Relaxed structures from a DFT study of the aqueous equilibrium [Sr(H2O)9]²⁺ + NH2OH ⇌ [Sr(NH2OH)(H2O)7]²⁺ + 2 H2O; ligand, in any protonation state: hydroxylamine

They can include metastable forms and fragments. Learned potentials proposed many of the starting structures.

A dissolved species (17 H, 1 N, 8 O and 1 Sr atoms, charge +2, singlet), relaxed in B3LYP-D4 in a continuum of water:
27
pbc="F F F"
Sr 0.099 -0.14 0.201
N 0.523 1.757 -1.769
O -0.549 1.923 -2.702
H 0.699 2.689 -1.382
H 1.347 1.533 -2.335
O -2.082 0.081 -1.333
O 2.333 1.112 0.673
O 0.087 -0.132 2.826
O 1.816 -2.016 0.806
O -1.147 1.995 1.002
O -1.478 -2.119 0.807
O 0.668 -1.44 -1.983
H -1.238 1.308 -2.369
H -2.893 0.453 -0.951
H -2.376 -0.684 -1.855
H 2.411 2.079 0.687
H 2.97 0.799 1.334
H 0.151 -0.953 3.338
H 0.622 0.51 3.318
H 1.91 -2.844 0.311
H 2.042 -2.243 1.721
H -1.577 2.086 1.866
H -1.602 2.624 0.421
H -1.339 -2.72 1.555
H -2.439 -2.082 0.688
H 0.321 -1.167 -2.846
H 0.721 -2.407 -2.027

A dissolved species (19 H, 1 N, 9 O and 1 Sr atoms, charge +2, singlet), relaxed in B3LYP-D4 in a continuum of water:
30
pbc="F F F"
Sr 0.204 -0.136 -0.437
N -1.145 1.122 2.543
O -0.445 1.741 1.518
H -1.915 0.548 2.145
H -0.535 0.468 3.06
O 2.423 -1.412 -0.978
O -0.746 -0.6 -2.82
O -1.5 1.958 -0.895
O -2.267 -0.554 0.518
O 0.522 -1.24 1.951
O -0.295 -2.72 -0.768
O 2.085 1.19 1.044
O 1.532 1.48 -2.042
H -1.537 1.805 3.207
H 3.292 -1.069 -0.716
H 2.482 -2.372 -0.854
H -0.555 -1.417 -3.306
H -0.85 0.082 -3.501
H -1.292 2.122 0.062
H -1.179 2.739 -1.369
H -2.551 -1.458 0.721
H -3.007 -0.161 0.029
H 1.41 -1.233 2.342
H 0.175 -2.125 2.137
H -0.156 -3.332 -0.029
H -1.138 -2.994 -1.161
H 2.572 1.942 0.676
H 1.262 1.574 1.448
H 1.123 1.828 -2.849
H 2.031 2.226 -1.674

A dissolved species (15 H, 1 N, 7 O and 1 Sr atoms, charge +2, singlet), relaxed in B3LYP-D4 in a continuum of water:
24
pbc="F F F"
Sr -0.139 -0.044 -0.442
N 0.991 -0.049 2.957
O 0.803 0.835 1.856
H 1.959 0.061 3.278
H 0.375 0.266 3.714
O 2.266 -0.238 -1.294
O -1.394 0.709 -2.549
O 0.297 2.478 -0.639
O 0.239 -1.989 1.21
O -0.489 -2.157 -1.856
O -2.445 0.114 0.659
H 0.85 3.005 -0.042
H -2.645 -0.077 1.588
H 2.708 -1.061 -1.553
H -1.927 0.137 -3.122
H -0.438 -2.632 1.47
H -0.596 -2.193 -2.82
H -1.692 1.612 -2.739
H 0.198 3.016 -1.44
H -0.18 -3.039 -1.599
H 0.977 1.751 2.137
H 0.511 -1.515 2.044
H -3.211 0.609 0.328
H 2.98 0.402 -1.147

A dissolved species (17 H, 1 N, 8 O and 1 Sr atoms, charge +2, singlet), relaxed in B3LYP-D4 in a continuum of water:
27
pbc="F F F"
Sr 0.358 -0.078 0.113
N -3.145 0.355 -0.703
O -1.93 1.092 -0.616
H -3.877 0.911 -0.249
H -3.389 0.272 -1.695
O 0.778 2.504 -0.068
O 0.591 0.414 -2.439
O 1.093 -2.246 -1.153
O 2.93 0.183 0.348
O -1.724 -1.598 0.548
O -0.354 1.019 2.366
O 1.162 -1.757 1.961
H -2.035 1.95 -1.062
H 1.315 2.892 -0.776
H 0.968 3.045 0.715
H 0.354 1.268 -2.832
H 1.332 0.089 -2.973
H 1.153 -3.094 -0.687
H 0.773 -2.47 -2.041
H 3.426 0.94 0
H 3.552 -0.56 0.326
H -2.456 -1.085 0.106
H -1.773 -2.495 0.187
H -0.976 1.763 2.41
H -0.546 0.485 3.151
H 1.901 -1.56 2.556
H 0.522 -2.238 2.508

A dissolved species (15 H, 1 N, 7 O and 1 Sr atoms, charge +2, singlet), relaxed in B3LYP-D4 in a continuum of water:
24
pbc="F F F"
Sr 0.423 -0.304 -0.013
N -1.094 1.984 0.288
O -2.426 1.589 -0.041
H -1.112 2.358 1.244
H -0.843 2.763 -0.33
O 1.016 0.152 2.433
O 2.888 -1.051 0.241
O 0.273 -2.761 -0.683
O -1.821 -0.866 1.194
O 1.775 1.294 -1.489
O -1.234 -0.062 -2.009
H 1.406 2.018 -2.018
H 1.011 -3.389 -0.744
H 3.182 -1.631 0.962
H 0.392 0.442 3.116
H -1.989 0.463 -1.684
H -2.285 -1.707 1.071
H -3.019 2.353 0.069
H 1.895 0.379 2.773
H -0.515 -3.259 -0.951
H -1.624 -0.823 -2.465
H 3.444 -1.292 -0.516
H 2.708 1.524 -1.355
H -2.45 -0.176 0.907

A dissolved species with 12 outer waters (41 H, 1 N, 20 O and 1 Sr atoms, charge +2, singlet), relaxed in B3LYP-D4 in a continuum of water:
63
pbc="F F F"
Sr -0.086 0.015 -0.502
N 0.43 1.922 -2.473
O -0.767 2.342 -3.147
H 0.835 2.785 -2.102
H 1.073 1.61 -3.207
O -2.06 0.114 -2.4
O 1.824 1.655 0.226
O -0.052 -0.185 2.181
O 1.84 -1.706 0.115
O -1.898 1.753 0.287
O -1.646 -2.068 -0.094
O 0.616 -1.28 -2.683
H -1.375 1.57 -3.019
H -2.939 0.248 -1.98
H -2.09 -0.776 -2.806
H 1.574 2.612 0.185
H 2.137 1.5 1.147
H 0.07 -1.08 2.578
H 0.714 0.33 2.52
H 2.49 -1.777 -0.624
H 2.366 -1.641 0.943
H -2.102 1.773 1.245
H -1.813 2.679 -0.038
H -1.153 -2.804 0.33
H -2.421 -1.848 0.484
H 1.527 -1.633 -2.692
H 0.007 -2.011 -2.898
O 0.27 -3.822 0.827
H 0.506 -4.703 0.501
H 0.933 -3.191 0.448
O 3.017 -1.653 2.649
H 3.797 -2.172 2.898
H 2.237 -2.113 3.041
O -2.45 0.832 2.831
H -1.534 0.458 2.755
H -2.549 1.136 3.745
O 2.4 0.972 2.817
H 2.717 1.481 3.577
H 2.803 0.073 2.881
O 3.34 -1.565 -2.164
H 4.159 -2.03 -2.389
H 3.573 -0.605 -2.067
O -4.178 0.659 -0.745
H -3.46 1.202 -0.335
H -4.913 1.266 -0.919
O -3.784 -1.163 1.356
H -3.392 -0.518 1.986
H -4.117 -0.595 0.628
O 3.655 1.106 -1.762
H 3.058 1.334 -1.006
H 4.534 1.413 -1.495
O -1.465 4.071 -1.097
H -2.088 4.794 -1.259
H -1.366 3.588 -1.952
O 0.549 -2.662 3.257
H 0.146 -3.064 4.04
H 0.384 -3.276 2.501
O 1.069 4.274 0.01
H 1.022 4.74 0.859
H 0.15 4.297 -0.348
O -1.821 -2.661 -2.776
H -1.907 -2.625 -1.793
H -2.397 -3.378 -3.079

A dissolved species with 12 outer waters (41 H, 1 N, 20 O and 1 Sr atoms, charge +2, singlet), relaxed in B3LYP-D4 in a continuum of water:
63
pbc="F F F"
Sr -0.197 0.021 0.801
N -3.717 0.281 0.067
O -2.553 1.059 0.327
H -4.522 0.804 0.425
H -3.816 0.198 -0.953
O 0.198 2.661 0.542
O -0.054 0.517 -1.788
O 0.539 -2.198 -0.466
O 2.433 0.353 0.851
O -2.239 -1.555 1.4
O -0.767 1.144 3.113
O 0.609 -1.612 2.799
H -2.605 1.947 -0.123
H 1.071 2.808 0.099
H 0.248 3.155 1.375
H -0.626 1.167 -2.257
H 0.852 0.638 -2.161
H 0.546 -2.991 0.118
H -0.077 -2.381 -1.205
H 2.653 1.228 0.453
H 2.843 -0.304 0.243
H -2.991 -1.101 0.93
H -2.274 -2.513 1.164
H -1.321 1.939 3.117
H -1.247 0.487 3.663
H 1.445 -1.256 3.189
H -0.07 -1.575 3.502
O 0.534 -4.019 1.573
H 1.23 -4.648 1.812
H 0.65 -3.223 2.152
O -1.865 -1.198 4.076
H -2.51 -1.529 4.717
H -2.213 -1.413 3.176
O -1.218 -1.797 -2.636
H -0.881 -2.118 -3.486
H -0.731 -0.952 -2.458
O 3.064 -1.461 -1.131
H 3.705 -2.183 -1.203
H 2.178 -1.876 -0.976
O 2.651 2.67 -0.615
H 3.354 3.36 -0.642
H 2.711 2.15 -1.446
O 2.927 -0.325 3.457
H 2.907 -0.009 2.521
H 3.737 -0.851 3.533
O -2.139 3.445 -0.803
H -1.247 3.321 -0.407
H -2.055 3.1 -1.72
O 2.551 0.764 -2.618
H 2.795 0.732 -3.555
H 2.873 -0.079 -2.215
O -2.131 -4.266 0.938
H -2.187 -4.506 0
H -1.172 -4.323 1.158
O -3.461 -0.174 -2.953
H -4.079 -0.455 -3.645
H -2.767 -0.873 -2.912
O -1.909 2.052 -3.159
H -1.737 2.325 -4.073
H -2.548 1.296 -3.207
O 4.577 4.638 -0.573
H 4.563 5.218 -1.351
H 5.482 4.287 -0.55
